Relaxed structures: Im-3m Li(100) on Pnma ZrPtGe(100)

5 cells of Li(100) on 2 of ZrPtGe(100), with [012] along [001]; the film is strained by +2.4% and −1.1% in the plane and −0.9% along its normal. The learned potential PET-MAD placed the film on the substrate, for up to three pairs of terminations. DFT then relaxed up to 6 Å on each side of the interface, with the rest of the substrate held and the rest of the film rigid, and the same atoms of each slab alone.

The interface (Ge16Li35Pt16Zr16), relaxed in r2SCAN+rVV10:
83
Lattice="0 7.6849 0 -7.9549 0 0 0 0 35.84" pbc="T T F"
Zr -4.977 6.164 6.539
Zr -0.999 6.164 6.539
Zr -6.965 1.396 6.78
Zr -2.988 1.396 6.78
Pt -6.962 4.449 7.435
Pt -2.984 4.449 7.435
Ge -4.974 2.982 7.797
Ge -0.997 2.982 7.797
Ge -6.966 6.823 8.309
Ge -2.988 6.823 8.309
Pt -4.976 0.582 8.85
Pt -0.998 0.582 8.85
Zr -4.972 5.241 9.622
Zr -0.995 5.241 9.622
Zr -6.965 2.471 9.905
Zr -2.987 2.471 9.905
Pt -6.958 7.189 10.844
Pt -2.981 7.189 10.844
Ge -4.972 0.932 11.431
Ge -0.994 0.932 11.431
Ge -6.96 4.774 11.493
Ge -2.983 4.774 11.493
Pt -4.972 3.349 12.167
Pt -0.994 3.349 12.167
Zr -4.972 6.282 12.95
Zr -0.994 6.282 12.95
Zr -6.96 1.403 13.312
Zr -2.983 1.403 13.312
Pt -6.961 4.339 14.099
Pt -2.981 4.342 14.103
Ge -4.969 2.906 14.754
Ge -0.994 2.909 14.771
Ge -6.962 6.756 14.834
Ge -2.983 6.767 14.841
Pt -4.97 0.479 15.498
Pt -0.998 0.482 15.487
Zr -4.957 5.256 16.252
Zr -1.01 5.252 16.263
Zr -6.932 2.4 16.622
Zr -3.003 2.395 16.632
Pt -6.955 7.233 17.441
Pt -2.994 7.221 17.5
Ge -6.965 4.786 18.137
Ge -0.991 0.893 18.184
Ge -2.984 4.758 18.208
Ge -4.977 0.873 18.273
Pt -0.98 3.348 18.643
Pt -4.983 3.365 18.672
Li -4.968 6.02 19.104
Li -1.048 6.137 19.13
Li -6.969 1.907 19.438
Li -2.972 1.868 19.447
Li -6.907 7.121 20.057
Li -3.196 7.144 20.365
Li -7.148 4.26 20.606
Li -2.349 4.027 20.783
Li -0.898 1.353 21.014
Li -5.026 2.129 21.035
Li -4.703 4.808 22.311
Li -1.065 6.259 22.491
Li -6.023 7.669 22.652
Li -2.918 1.511 22.905
Li -7.642 3.004 22.932
Li -0.469 0.775 24.416
Li -5.242 2.312 24.416
Li -2.06 3.849 24.416
Li -6.833 5.386 24.416
Li -3.651 6.922 24.416
Li -6.039 0.008 26.087
Li -2.857 1.545 26.087
Li -7.63 3.082 26.087
Li -4.448 4.619 26.087
Li -1.266 6.156 26.087
Li -0.471 0.783 27.741
Li -5.244 2.32 27.741
Li -2.062 3.857 27.741
Li -6.835 5.394 27.741
Li -3.653 6.931 27.741
Li -6.044 0.016 29.573
Li -2.861 1.553 29.573
Li -7.635 3.09 29.573
Li -4.452 4.627 29.573
Li -1.271 6.164 29.573

The strained slab of Im-3m Li(100) alone (Li35), relaxed in r2SCAN+rVV10:
35
Lattice="0 7.6849 0 -7.9549 0 0 0 0 24" pbc="T T F"
Li -2.87 1.511 6.843
Li -7.643 3.048 6.843
Li -4.461 4.585 6.843
Li -1.279 6.122 6.843
Li -6.052 7.659 6.843
Li -0.48 0.74 8.674
Li -5.253 2.277 8.674
Li -2.071 3.814 8.674
Li -6.844 5.351 8.674
Li -3.662 6.888 8.674
Li -2.865 1.504 10.33
Li -7.638 3.041 10.33
Li -4.456 4.578 10.33
Li -1.274 6.115 10.33
Li -6.047 7.652 10.33
Li -0.477 0.733 12.001
Li -5.25 2.27 12.001
Li -2.068 3.807 12.001
Li -6.841 5.344 12.001
Li -3.659 6.881 12.001
Li -2.865 1.503 13.671
Li -7.638 3.04 13.671
Li -4.456 4.577 13.671
Li -1.274 6.114 13.671
Li -6.047 7.651 13.671
Li -0.479 0.741 15.326
Li -5.252 2.278 15.326
Li -2.07 3.815 15.326
Li -6.843 5.352 15.326
Li -3.661 6.889 15.326
Li -2.87 1.511 17.157
Li -7.643 3.048 17.157
Li -4.461 4.585 17.157
Li -1.279 6.122 17.157
Li -6.052 7.659 17.157

The interface (Ge16Li35Pt16Zr16), relaxed in r2SCAN+rVV10:
83
Lattice="0 7.6849 0 -7.9549 0 0 0 0 38.4" pbc="T T F"
Zr -6.961 1.4 7.438
Zr -2.984 1.4 7.438
Ge -4.973 2.871 8.293
Ge -0.996 2.871 8.293
Pt -6.962 4.299 8.469
Pt -2.984 4.299 8.469
Ge -6.962 6.72 8.517
Ge -2.984 6.72 8.517
Pt -4.971 0.449 9.442
Pt -0.994 0.449 9.442
Zr -4.972 5.329 10.136
Zr -0.995 5.329 10.136
Zr -6.961 2.375 10.508
Zr -2.984 2.375 10.508
Pt -6.959 7.194 11.322
Pt -2.981 7.194 11.322
Ge -4.971 0.923 11.996
Ge -0.994 0.923 11.996
Ge -6.962 4.757 12.063
Ge -2.985 4.757 12.063
Pt -4.972 3.349 12.716
Pt -0.994 3.349 12.716
Zr -4.972 6.282 13.499
Zr -0.994 6.282 13.499
Zr -6.96 1.403 13.862
Zr -2.983 1.403 13.862
Pt -6.96 4.336 14.644
Pt -2.983 4.336 14.644
Ge -4.973 2.919 15.312
Ge -0.994 2.921 15.322
Ge -6.957 6.759 15.38
Ge -2.985 6.757 15.382
Pt -4.97 0.498 16.041
Pt -0.994 0.498 16.023
Zr -4.98 5.257 16.828
Zr -0.987 5.265 16.818
Zr -6.938 2.43 17.211
Zr -3.006 2.418 17.201
Pt -6.94 7.237 17.961
Pt -2.997 7.233 17.974
Ge -0.987 0.936 18.666
Ge -2.999 4.78 18.719
Ge -4.969 0.962 18.766
Ge -6.957 4.811 18.763
Pt -0.994 3.354 19.242
Pt -4.992 3.388 19.447
Li -7.034 1.33 20.115
Li -2.888 1.361 20.108
Zr -4.946 6.197 20.075
Zr -1.031 6.238 20.055
Li -2.871 3.81 21.002
Li -7.191 3.964 21.136
Li -5.008 1.68 21.488
Li -0.89 1.829 21.987
Li -4.95 4.181 22.422
Li -6.857 6.745 22.53
Li -3.292 7.388 22.471
Li -1.714 5.116 22.916
Li -5.976 1.31 24.127
Li -2.931 2.616 24.1
Li -7.386 4.206 24.177
Li -1.089 7.538 24.239
Li -4.445 5.93 24.375
Li -3.584 0.49 25.954
Li -0.402 2.027 25.954
Li -5.175 3.564 25.954
Li -1.993 5.101 25.954
Li -6.766 6.638 25.954
Li -5.973 1.261 27.624
Li -2.791 2.798 27.624
Li -7.564 4.335 27.624
Li -4.382 5.872 27.624
Li -1.2 7.409 27.624
Li -3.587 0.498 29.279
Li -0.405 2.035 29.279
Li -5.178 3.572 29.279
Li -1.996 5.109 29.279
Li -6.769 6.646 29.279
Li -5.977 1.269 31.11
Li -2.795 2.806 31.11
Li -7.568 4.343 31.11
Li -4.386 5.88 31.11
Li -1.204 7.416 31.11

The interface (Ge16Li35Pt16Zr16), relaxed in r2SCAN+rVV10:
83
Lattice="0 7.6849 0 -7.9549 0 0 0 0 38.4" pbc="T T F"
Ge -4.969 2.734 7.423
Ge -0.992 2.734 7.423
Pt -6.962 4.283 7.547
Pt -2.984 4.283 7.547
Ge -6.961 6.88 7.724
Ge -2.983 6.88 7.724
Pt -4.973 0.495 8.631
Pt -0.996 0.495 8.631
Zr -4.969 5.322 9.191
Zr -0.992 5.322 9.191
Zr -6.961 2.364 9.532
Zr -2.983 2.364 9.532
Pt -6.958 7.16 10.435
Pt -2.981 7.16 10.435
Ge -4.971 0.924 11.104
Ge -0.994 0.924 11.104
Ge -6.961 4.738 11.157
Ge -2.983 4.738 11.157
Pt -4.971 3.332 11.803
Pt -0.993 3.332 11.803
Zr -4.972 6.282 12.594
Zr -0.994 6.282 12.594
Zr -6.96 1.403 12.957
Zr -2.983 1.403 12.957
Pt -6.96 4.336 13.74
Pt -2.983 4.336 13.74
Ge -4.972 2.913 14.388
Ge -0.995 2.918 14.392
Ge -2.989 6.748 14.476
Ge -6.96 6.75 14.476
Pt -4.975 0.494 15.134
Pt -0.996 0.49 15.105
Zr -4.985 5.23 15.941
Zr -0.991 5.238 15.95
Zr -6.96 2.44 16.278
Zr -2.988 2.434 16.273
Pt -2.998 7.146 17.049
Pt -6.952 7.158 17.058
Ge -1.004 0.94 17.647
Ge -4.963 0.982 17.718
Ge -6.97 4.749 17.908
Ge -2.997 4.733 17.879
Pt -4.988 3.365 18.728
Pt -0.998 3.366 18.728
Zr -4.97 6.309 19.138
Zr -1.036 6.289 19.173
Zr -7.023 1.466 19.445
Zr -2.913 1.434 19.493
Li -3.015 4.261 20.441
Li -6.94 4.427 20.559
Li -5.062 2.325 21.25
Li -0.907 2.903 21.636
Li -3.36 7.107 21.572
Li -0.661 0.242 21.736
Li -6.132 7.279 21.96
Li -4.701 4.641 22.563
Li -1.533 5.55 22.638
Li -3.191 1.627 22.969
Li -6.267 2.06 23.841
Li -7.197 5.212 24.164
Li -4.158 6.801 24.414
Li -1.001 0.511 24.468
Li -2.597 3.769 24.502
Li -3.407 1.382 26.062
Li -0.225 2.92 26.062
Li -4.998 4.456 26.062
Li -1.816 5.994 26.062
Li -6.589 7.53 26.062
Li -1.022 0.616 27.732
Li -5.795 2.153 27.732
Li -2.613 3.69 27.732
Li -7.386 5.227 27.732
Li -4.204 6.764 27.732
Li -3.409 1.391 29.387
Li -0.227 2.928 29.387
Li -5 4.465 29.387
Li -1.818 6.002 29.387
Li -6.591 7.539 29.387
Li -1.026 0.624 31.218
Li -5.799 2.161 31.218
Li -2.617 3.698 31.218
Li -7.39 5.235 31.218
Li -4.208 6.772 31.218
